Relaxed structures from a DFT study of Al(N(CH3)2)F adsorbed on Al-terminated Al3Ta(110)

They can include metastable forms and reference structures, such as a clean host or a free molecule. Learned potentials proposed many of the starting structures, and made any amorphous part.

A slab (Al67C2FH6NTa18), relaxed in rev-vdW-DF2 with the first 48 atoms held:
95
Lattice="10.8783 0 0 -2.7196 12.8247 0 0 0 25" pbc="T T F"
Al 1.36 2.138 6
Al 4.079 2.138 6
Al 6.799 2.138 6
Al 9.518 2.138 6
Al -1.36 6.412 6
Al 1.36 6.412 6
Al 4.079 6.412 6
Al 6.799 6.412 6
Al -1.36 10.687 6
Al 1.36 10.687 6
Al 4.079 10.687 6
Al 6.799 10.687 6
Al 0 0 7.36
Ta 2.72 0 7.36
Al 5.439 0 7.36
Ta 8.159 0 7.36
Ta 0 4.275 7.36
Al 2.72 4.275 7.36
Ta 5.439 4.275 7.36
Al 8.159 4.275 7.36
Al 0 8.55 7.36
Ta 2.72 8.55 7.36
Al 5.439 8.55 7.36
Ta 8.159 8.55 7.36
Al 1.36 2.138 8.72
Al 4.079 2.138 8.72
Al 6.799 2.138 8.72
Al 9.518 2.138 8.72
Al -1.36 6.412 8.72
Al 1.36 6.412 8.72
Al 4.079 6.412 8.72
Al 6.799 6.412 8.72
Al -1.36 10.687 8.72
Al 1.36 10.687 8.72
Al 4.079 10.687 8.72
Al 6.799 10.687 8.72
Ta 0 0 10.079
Al 2.72 0 10.079
Ta 5.439 0 10.079
Al 8.159 0 10.079
Al 0 4.275 10.079
Ta 2.72 4.275 10.079
Al 5.439 4.275 10.079
Ta 8.159 4.275 10.079
Ta 0 8.55 10.079
Al 2.72 8.55 10.079
Ta 5.439 8.55 10.079
Al 8.159 8.55 10.079
Al 1.356 2.135 11.409
Al 4.082 2.145 11.389
Al 6.798 2.134 11.445
Al 9.515 2.132 11.392
Al 1.357 6.417 11.413
Al 4.077 6.417 11.397
Al 6.799 6.409 11.415
Al 9.517 6.412 11.415
Al -1.358 10.682 11.41
Al 1.361 10.685 11.413
Al 4.079 10.692 11.416
Al 6.802 10.687 11.414
Ta 8.174 0.007 12.789
Ta -0.006 4.274 12.779
Ta 5.424 4.276 12.826
Ta 2.716 8.555 12.787
Ta 8.16 8.553 12.787
Ta 0.004 12.815 12.779
Al 5.454 0.012 13.026
Al 8.159 4.236 12.984
Al 2.692 4.29 12.968
Al -0.003 8.55 13.009
Al 5.439 8.565 13.019
Al -2.705 12.807 12.991
Al 4.025 2.1 13.982
Al 9.572 2.108 14
Al 6.825 6.446 14.046
Al 4.046 6.45 14.021
Al 1.358 2.136 14.05
Al 1.343 6.417 14.054
Al 9.518 6.406 14.055
Al -1.359 10.683 14.052
Al 1.364 10.69 14.051
Al 4.083 10.696 14.059
Al 6.797 10.696 14.054
Al 6.878 2.075 14.208
Al 5.464 4.093 15.473
N 6.656 2.688 16.124
H 8.343 3.989 16.159
H 5.104 1.289 16.544
C 7.875 3.209 16.781
F 4.728 4.767 16.831
H 8.614 2.401 16.936
C 6.025 1.681 17.007
H 6.71 0.831 17.172
H 7.629 3.644 17.765
H 5.764 2.124 17.983

A slab (Al67C2FH6NTa18), relaxed in rev-vdW-DF2 with the first 48 atoms held:
95
Lattice="10.8783 0 0 -2.7196 12.8247 0 0 0 25" pbc="T T F"
Al 1.36 2.138 6
Al 4.079 2.138 6
Al 6.799 2.138 6
Al 9.518 2.138 6
Al -1.36 6.412 6
Al 1.36 6.412 6
Al 4.079 6.412 6
Al 6.799 6.412 6
Al -1.36 10.687 6
Al 1.36 10.687 6
Al 4.079 10.687 6
Al 6.799 10.687 6
Al 0 0 7.36
Ta 2.72 0 7.36
Al 5.439 0 7.36
Ta 8.159 0 7.36
Ta 0 4.275 7.36
Al 2.72 4.275 7.36
Ta 5.439 4.275 7.36
Al 8.159 4.275 7.36
Al 0 8.55 7.36
Ta 2.72 8.55 7.36
Al 5.439 8.55 7.36
Ta 8.159 8.55 7.36
Al 1.36 2.138 8.72
Al 4.079 2.138 8.72
Al 6.799 2.138 8.72
Al 9.518 2.138 8.72
Al -1.36 6.412 8.72
Al 1.36 6.412 8.72
Al 4.079 6.412 8.72
Al 6.799 6.412 8.72
Al -1.36 10.687 8.72
Al 1.36 10.687 8.72
Al 4.079 10.687 8.72
Al 6.799 10.687 8.72
Ta 0 0 10.079
Al 2.72 0 10.079
Ta 5.439 0 10.079
Al 8.159 0 10.079
Al 0 4.275 10.079
Ta 2.72 4.275 10.079
Al 5.439 4.275 10.079
Ta 8.159 4.275 10.079
Ta 0 8.55 10.079
Al 2.72 8.55 10.079
Ta 5.439 8.55 10.079
Al 8.159 8.55 10.079
Al 1.363 2.142 11.412
Al 4.082 2.139 11.415
Al 6.798 2.133 11.414
Al 9.519 2.142 11.397
Al -1.36 6.41 11.411
Al 1.358 6.411 11.412
Al 4.078 6.414 11.415
Al 6.796 6.412 11.417
Al -1.357 10.685 11.41
Al 1.363 10.681 11.392
Al 4.082 10.684 11.446
Al 6.798 10.695 11.39
Ta 2.726 0.001 12.779
Ta 8.174 0.002 12.826
Ta 0.004 4.281 12.787
Ta 5.438 4.279 12.787
Ta 8.155 8.546 12.776
Ta 2.705 8.552 12.79
Al 0.029 0.016 12.967
Al 2.724 4.278 13.011
Al 8.158 4.289 13.018
Al -0.016 8.533 12.991
Al 5.426 8.563 13.027
Al 2.719 12.786 12.984
Al 6.774 2.171 14.047
Al 9.555 2.177 14.02
Al 1.307 10.657 14
Al 6.854 10.653 13.985
Al 1.377 2.142 14.054
Al 4.079 2.131 14.055
Al 1.362 6.42 14.05
Al 4.077 6.42 14.058
Al 6.795 6.417 14.056
Al 9.516 6.41 14.055
Al -1.357 10.688 14.052
Al 3.998 10.626 14.207
Al 5.416 12.643 15.475
N 4.221 11.24 16.125
H 2.541 12.551 16.16
H 5.769 9.838 16.55
F 8.866 0.493 16.836
C 3.004 11.767 16.78
H 2.259 10.963 16.934
C 4.847 10.231 17.01
H 4.16 9.382 17.172
H 3.252 12.199 17.765
H 5.106 10.674 17.986

A slab (Al67C2FH6NTa18), relaxed in rev-vdW-DF2 with the first 48 atoms held:
95
Lattice="10.8783 0 0 -2.7196 12.8247 0 0 0 25" pbc="T T F"
Al 1.36 2.138 6
Al 4.079 2.138 6
Al 6.799 2.138 6
Al 9.518 2.138 6
Al -1.36 6.412 6
Al 1.36 6.412 6
Al 4.079 6.412 6
Al 6.799 6.412 6
Al -1.36 10.687 6
Al 1.36 10.687 6
Al 4.079 10.687 6
Al 6.799 10.687 6
Al 0 0 7.36
Ta 2.72 0 7.36
Al 5.439 0 7.36
Ta 8.159 0 7.36
Ta 0 4.275 7.36
Al 2.72 4.275 7.36
Ta 5.439 4.275 7.36
Al 8.159 4.275 7.36
Al 0 8.55 7.36
Ta 2.72 8.55 7.36
Al 5.439 8.55 7.36
Ta 8.159 8.55 7.36
Al 1.36 2.138 8.72
Al 4.079 2.138 8.72
Al 6.799 2.138 8.72
Al 9.518 2.138 8.72
Al -1.36 6.412 8.72
Al 1.36 6.412 8.72
Al 4.079 6.412 8.72
Al 6.799 6.412 8.72
Al -1.36 10.687 8.72
Al 1.36 10.687 8.72
Al 4.079 10.687 8.72
Al 6.799 10.687 8.72
Ta 0 0 10.079
Al 2.72 0 10.079
Ta 5.439 0 10.079
Al 8.159 0 10.079
Al 0 4.275 10.079
Ta 2.72 4.275 10.079
Al 5.439 4.275 10.079
Ta 8.159 4.275 10.079
Ta 0 8.55 10.079
Al 2.72 8.55 10.079
Ta 5.439 8.55 10.079
Al 8.159 8.55 10.079
Al 1.361 2.135 11.434
Al 4.078 2.131 11.39
Al 6.798 2.135 11.392
Al 9.521 2.138 11.403
Al 1.363 6.411 11.418
Al 4.08 6.419 11.412
Al 6.799 6.421 11.416
Al 9.517 6.411 11.433
Al -1.364 10.692 11.42
Al 1.361 10.685 11.415
Al 4.079 10.683 11.412
Al 6.802 10.69 11.418
Ta 2.725 0.011 12.8
Ta 8.154 0.012 12.798
Ta 0 4.242 12.758
Ta 5.439 4.279 12.77
Ta 2.722 8.557 12.788
Ta 8.156 8.56 12.792
Al 8.15 4.281 12.941
Al 2.724 4.262 12.956
Al -0.002 8.542 13.033
Al 5.441 8.551 13.016
Al 2.719 12.805 12.982
Al 0.005 0.056 13.071
Al 4.114 2.123 13.996
Al 6.754 2.132 14.007
Al 4.084 6.409 14.05
Al 9.416 2.135 14.08
Al 1.377 6.434 14.077
Al 6.798 6.406 14.064
Al 9.507 6.429 14.12
Al -1.361 10.697 14.057
Al 1.355 10.694 14.053
Al 4.081 10.695 14.052
Al 6.802 10.699 14.054
Al 1.444 2.147 14.186
Al -0.063 4.05 15.388
F 9.448 2.949 15.895
H 2.821 4.329 16.004
N 1.283 2.861 16.157
H 0.012 1.244 16.731
H 3.339 2.78 16.734
C 2.508 3.507 16.668
C 0.895 1.783 17.096
H 1.727 1.065 17.194
H 2.335 3.917 17.679
H 0.668 2.191 18.097
